Relaxed surfaces of ZnBe2S3 (Cc)

Miller indices refer to the conventional cell with roughly a = 6.2 Å, b = 10.7 Å, c = 6.2 Å, beta = 109.5°. A slab's termination, or an adsorbate's site, needn't be the most stable one. Unless it was free, the lattice is the bulk crystal's, which may come from another functional.

A (13-3) slab (24 Be, 36 S and 12 Zn atoms), relaxed in r2SCAN+rVV10 with the first 24 atoms held:
72
Lattice="10.6547 0 0 3.5676 10.0748 0 0 0 23.0649" pbc="T T F"
S 5.878 8.177 10.515
S 2.337 3.063 10.638
Zn 11.098 4.383 10.647
Be 11.122 9.421 10.629
S 9.19 3.088 10.67
S 5.732 3.334 10.652
Be 7.526 4.41 10.652
Be 3.962 4.453 10.677
S 12.769 8.098 10.651
Be 7.534 9.448 10.653
Zn 3.971 9.466 10.679
S 9.308 8.298 10.777
S 7.628 0.623 12.288
S 3.864 0.543 12.423
Be 2.217 1.866 12.401
Be 9.284 1.893 12.425
S 3.853 5.609 12.443
S 7.655 5.583 12.411
S 11.05 5.855 12.424
Zn 5.761 6.903 12.42
Be 12.844 6.93 12.425
Be 9.279 6.973 12.45
S 0.403 0.744 12.55
Zn 5.721 1.911 12.452
S 5.931 3.183 6.803
S 9.328 8.367 6.93
S 5.935 8.031 7.036
S 2.113 3.014 7.052
S 12.755 8.062 7.054
S 9.308 3.137 7.157
Zn 4.009 4.152 7.423
Zn 4.026 9.129 7.449
Be 11.088 4.033 7.525
Be 7.571 4.106 7.512
Be 7.564 9.141 7.519
Be 11.104 9.141 7.503
Zn 5.785 1.931 8.748
S 11.192 5.667 8.728
Be 2.205 1.909 8.829
Be 5.799 6.915 8.811
Be 12.866 6.941 8.824
Zn 9.313 7.006 8.801
S 3.891 0.592 8.887
S 7.652 0.561 8.89
S 0.421 0.817 8.872
Be 9.3 1.924 8.865
S 7.47 5.605 8.903
S 3.986 5.797 8.991
S 2.277 3.158 14.075
S 9.19 3.081 14.176
Be 3.928 4.427 14.248
Be 7.552 4.408 14.243
S 9.169 8.143 14.19
S 12.971 8.141 14.163
Be 7.514 9.47 14.248
S 5.735 3.281 14.33
Zn 11.047 4.47 14.303
S 5.721 8.377 14.252
Be 3.942 9.517 14.283
Zn 11.072 9.459 14.27
Be 12.831 6.637 15.549
Zn 2.17 1.514 15.629
Be 5.765 1.649 15.575
Be 9.203 1.584 15.568
Zn 5.731 6.585 15.641
Be 9.303 6.637 15.565
S 4.138 0.526 16.004
S 3.792 5.529 16.026
S 7.676 5.534 16.008
S 0.205 0.534 16.068
S 7.474 0.746 16.138
S 11.068 5.854 16.156

A (33-1) slab (24 Be, 36 S and 12 Zn atoms), relaxed in r2SCAN+rVV10 with the first 24 atoms held:
72
Lattice="6.1626 0 0 0.0722 17.3869 0 0 0 23.0689" pbc="T T F"
S 3.824 2.108 10.521
S 5.905 16.597 10.541
Be 1.863 2.888 10.618
S 1.985 5.019 10.632
Zn 5.965 5.77 10.62
S 6.093 8.061 10.615
Be 5.97 14.475 10.631
Be 3.929 17.373 10.631
Zn 3.867 8.668 10.652
Be 1.814 11.582 10.667
S 3.813 10.96 10.752
S 1.778 13.713 10.772
S 0.74 10.815 12.317
S 4.894 13.712 12.297
S 0.928 2.278 12.391
Zn 4.864 2.885 12.427
Be 2.812 5.799 12.443
Be 0.805 8.693 12.407
Be 4.926 11.59 12.407
Be 2.933 14.492 12.394
S 3.055 16.623 12.408
Zn 0.872 17.374 12.395
S 4.81 5.177 12.528
S 2.776 7.93 12.547
S 4.073 2.295 6.912
S 3.835 10.739 6.906
S 1.859 13.597 6.894
S 0.109 16.582 7.017
S 1.759 5.26 7.052
S 5.915 8.003 7.153
Zn 4.205 0.13 7.424
Zn 2.044 3.079 7.437
Be 6.126 6.027 7.543
Be 4.103 8.825 7.503
Be 2.122 11.663 7.453
Be 0.206 14.61 7.461
S 4.818 5.009 8.743
Be 4.88 2.866 8.76
Be 2.823 5.773 8.782
S 2.805 7.887 8.765
Be 0.847 8.681 8.81
Zn 4.935 11.525 8.773
S 5.087 13.82 8.831
Zn 2.853 14.417 8.812
Be 0.828 17.348 8.842
S 0.961 10.793 8.885
S 0.695 2.106 8.979
S 2.825 16.715 8.971
S 1.747 5.031 14.094
S 5.886 7.913 14.092
S 1.943 13.878 14.145
Be 1.811 2.916 14.225
Be 5.927 5.774 14.234
S 4.008 10.821 14.167
Be 3.807 0.016 14.275
S 3.788 2.136 14.329
Be 3.912 8.678 14.254
Zn 1.814 11.583 14.262
Zn 5.88 14.476 14.281
S 5.878 16.771 14.319
Be 1.03 0.224 15.533
Be 5.2 3.039 15.518
Zn 3.161 5.975 15.599
Zn 1.026 8.936 15.649
Be 5.092 11.802 15.609
Be 3.108 14.717 15.567
S 0.823 2.195 15.924
S 5.128 4.996 16.012
S 2.862 16.694 15.963
S 3.078 8.15 16.101
S 0.698 11.071 16.229
S 4.768 13.727 16.16

A (010) slab (8 Be, 12 S and 4 Zn atoms), relaxed in r2SCAN+rVV10:
24
Lattice="6.131 0 0 2.0052 5.8096 0 0 0 22.8821" pbc="T T F"
S 3.02 2.309 6.901
S 7.246 5.008 6.967
Zn 3.266 0.147 7.395
Be 1.225 3.053 7.407
S 6.005 2.094 8.612
Be 4.006 2.861 8.662
Be 8.086 5.755 8.727
S 3.933 4.975 8.934
S 3.084 2.052 10.407
Zn 7.068 2.868 10.537
S 7.063 5.18 10.534
Be 5.015 5.771 10.589
Zn 4.002 2.868 12.345
S 3.998 5.18 12.348
Be 8.081 5.771 12.293
S 6.15 2.052 12.475
S 6.999 4.975 13.948
Be 7.071 2.861 14.22
Be 5.021 5.755 14.155
S 2.94 2.094 14.27
Zn 0.201 0.147 15.487
Be 4.29 3.053 15.475
S 4.181 5.008 15.916
S 6.085 2.309 15.981

A (101) slab (24 Be, 36 S and 12 Zn atoms), relaxed in r2SCAN+rVV10 with the first 24 atoms held:
72
Lattice="9.9975 0 0 0 10.6837 0 0 0 23.0772" pbc="T T F"
S 3.819 0.871 10.533
S 8.818 4.471 10.533
Be 0.005 6.232 10.641
Zn 4.993 6.264 10.635
Be 5.004 9.794 10.641
Zn 9.992 9.761 10.635
Be 4.995 2.622 10.652
Be 9.994 2.72 10.652
S 8.664 7.873 10.657
S 3.666 8.153 10.657
S 8.765 1.028 10.763
S 3.766 4.314 10.763
S 1.315 6.213 12.314
S 6.314 9.813 12.314
Zn 2.489 0.923 12.416
Be 7.499 0.89 12.422
S 6.16 2.531 12.438
S 1.162 2.811 12.438
Zn 7.488 4.419 12.416
Be 2.5 4.452 12.422
Be 2.492 7.964 12.434
Be 7.49 8.062 12.434
S 6.261 6.37 12.544
S 1.262 9.656 12.544
S 8.852 0.87 6.894
S 3.853 4.472 6.894
S 3.661 1.085 7.022
S 8.66 4.257 7.022
S 3.62 7.832 7.057
S 8.618 8.193 7.057
Zn 9.633 6.235 7.422
Zn 4.634 9.791 7.422
Be 9.7 2.585 7.505
Be 4.701 2.757 7.505
Be 4.732 6.193 7.471
Be 9.731 9.833 7.471
S 6.349 6.214 8.728
S 1.351 9.811 8.728
Be 2.531 0.906 8.782
Zn 7.534 0.907 8.788
Zn 2.536 4.435 8.788
Be 7.529 4.436 8.782
Be 2.516 8.036 8.832
Be 7.515 7.99 8.832
S 1.191 2.553 8.908
S 6.19 2.789 8.908
S 1.276 6.35 8.976
S 6.275 9.675 8.976
S 8.819 0.874 14.092
S 3.821 4.467 14.092
S 3.678 7.887 14.184
S 8.677 8.138 14.184
Be 9.993 2.625 14.258
Be 4.994 2.717 14.258
Be 5.001 6.227 14.251
Zn 0.054 6.273 14.308
Be 0.002 9.799 14.251
Zn 5.053 9.752 14.308
S 3.774 0.997 14.358
S 8.773 4.345 14.358
Be 2.142 0.864 15.565
Be 7.141 4.478 15.565
Be 2.182 8.04 15.581
Be 7.181 7.985 15.581
Zn 7.199 0.892 15.688
Zn 2.2 4.449 15.688
S 1.1 2.518 16.034
S 6.099 2.824 16.034
S 6.219 6.236 15.961
S 1.22 9.79 15.961
S 1.263 6.4 16.283
S 6.262 9.626 16.283
